Relaxed surfaces of AlCFeMn2 (P4/mmm)

Miller indices refer to the conventional cell with roughly a = 3.9 Å, c = 3.8 Å. A slab's termination, or an adsorbate's site, needn't be the most stable one. Unless it was free, the lattice is the bulk crystal's, which may come from another functional.

A (001) slab (8 Al, 8 C, 8 Fe and 16 Mn atoms), relaxed in RPBE with the first 20 atoms held:
40
Lattice="5.3571 0 0 0 10.9058 0 0 0 20.0093" pbc="T T F"
Al 0 0.073 5.898
Fe 2.679 0.193 5.928
Al 2.679 2.746 5.929
Fe 0 2.953 5.893
Al 0 5.526 5.898
Fe 2.679 5.646 5.928
Al 2.679 8.199 5.929
Fe 0 8.406 5.893
Mn 1.326 1.299 7.814
Mn 4.031 1.299 7.814
C 0 2.675 7.809
Mn 1.326 4.05 7.804
Mn 4.031 4.05 7.804
C 2.679 5.401 7.809
Mn 1.326 6.752 7.814
Mn 4.031 6.752 7.814
C 0 8.128 7.809
Mn 1.326 9.503 7.804
Mn 4.031 9.503 7.804
C 2.679 10.854 7.809
Al 2.679 2.664 9.646
Al 2.679 8.117 9.646
Fe 0 2.605 9.709
Al 0 5.387 9.662
Fe 0 8.057 9.709
Al 0 10.84 9.662
Fe 2.679 5.436 9.763
Fe 2.679 10.889 9.763
Mn 1.335 4.008 11.431
Mn 4.022 4.008 11.431
Mn 1.335 9.46 11.431
Mn 4.022 9.46 11.431
Mn 1.341 1.303 11.505
Mn 4.016 1.303 11.505
Mn 1.341 6.756 11.505
Mn 4.016 6.756 11.505
C 0 2.678 11.843
C 2.679 5.367 11.828
C 0 8.131 11.843
C 2.679 10.819 11.828

A (001) slab (8 Al, 8 C, 8 Fe and 16 Mn atoms), relaxed in RPBE with the first 20 atoms held:
40
Lattice="5.3571 0 0 0 10.9058 0 0 0 20.0093" pbc="T T F"
C 0 2.634 5.656
C 2.679 5.328 5.697
C 0 8.087 5.656
C 2.679 10.781 5.697
Mn 1.341 1.26 6.004
Mn 4.016 1.26 6.004
Mn 1.341 6.713 6.004
Mn 4.016 6.713 6.004
Mn 1.336 3.965 6.056
Mn 4.021 3.965 6.056
Mn 1.336 9.418 6.056
Mn 4.021 9.418 6.056
Fe 0 2.576 7.797
Al 2.679 2.648 7.814
Al 0 5.325 7.781
Fe 2.679 5.397 7.799
Fe 0 8.029 7.797
Al 2.679 8.101 7.814
Al 0 10.777 7.781
Fe 2.679 10.849 7.799
Mn 1.327 1.273 9.661
Mn 4.03 1.273 9.661
C 0 2.615 9.701
Mn 1.331 4.006 9.707
Mn 4.026 4.006 9.707
C 2.679 5.371 9.738
Mn 1.327 6.725 9.661
Mn 4.03 6.725 9.661
C 0 8.068 9.701
Mn 1.331 9.459 9.707
Mn 4.026 9.459 9.707
C 2.679 10.824 9.738
Al 0 0.041 11.6
Fe 2.679 0.171 11.598
Al 2.679 2.707 11.576
Fe 0 2.9 11.614
Al 0 5.494 11.6
Fe 2.679 5.624 11.598
Al 2.679 8.16 11.576
Fe 0 8.353 11.614

A (001) slab with H added as an adsorbate (8 Al, 8 C, 8 Fe, 1 H and 16 Mn atoms, net moment 0.1 μB), relaxed in RPBE with the first 20 atoms held:
41
Lattice="5.3571 0 0 0 10.9058 0 0 0 20.0093" pbc="T T F"
Al 0 0.073 5.898
Fe 2.679 0.193 5.928
Al 2.679 2.746 5.929
Fe 0 2.953 5.893
Al 0 5.526 5.898
Fe 2.679 5.646 5.928
Al 2.679 8.199 5.929
Fe 0 8.406 5.893
Mn 1.326 1.299 7.814
Mn 4.031 1.299 7.814
C 0 2.675 7.809
Mn 1.326 4.05 7.804
Mn 4.031 4.05 7.804
C 2.679 5.401 7.809
Mn 1.326 6.752 7.814
Mn 4.031 6.752 7.814
C 0 8.128 7.809
Mn 1.326 9.503 7.804
Mn 4.031 9.503 7.804
C 2.679 10.854 7.809
Al 2.679 8.118 9.601
Fe 0 2.603 9.708
Al 2.679 2.663 9.655
Al 0 5.403 9.682
Fe 0 8.056 9.713
Al 0 10.826 9.678
Fe 2.679 5.454 9.763
Fe 2.679 10.873 9.765
Mn 1.328 4.011 11.428
Mn 4.029 4.011 11.428
Mn 1.334 1.294 11.503
Mn 4.023 1.294 11.503
Mn 1.367 6.759 11.53
Mn 3.99 6.759 11.53
Mn 1.352 9.448 11.451
Mn 4.005 9.448 11.451
C 0 2.675 11.841
C 2.679 5.339 11.821
C 0 8.12 11.805
C 2.679 10.835 11.821
H 2.679 8.079 11.969
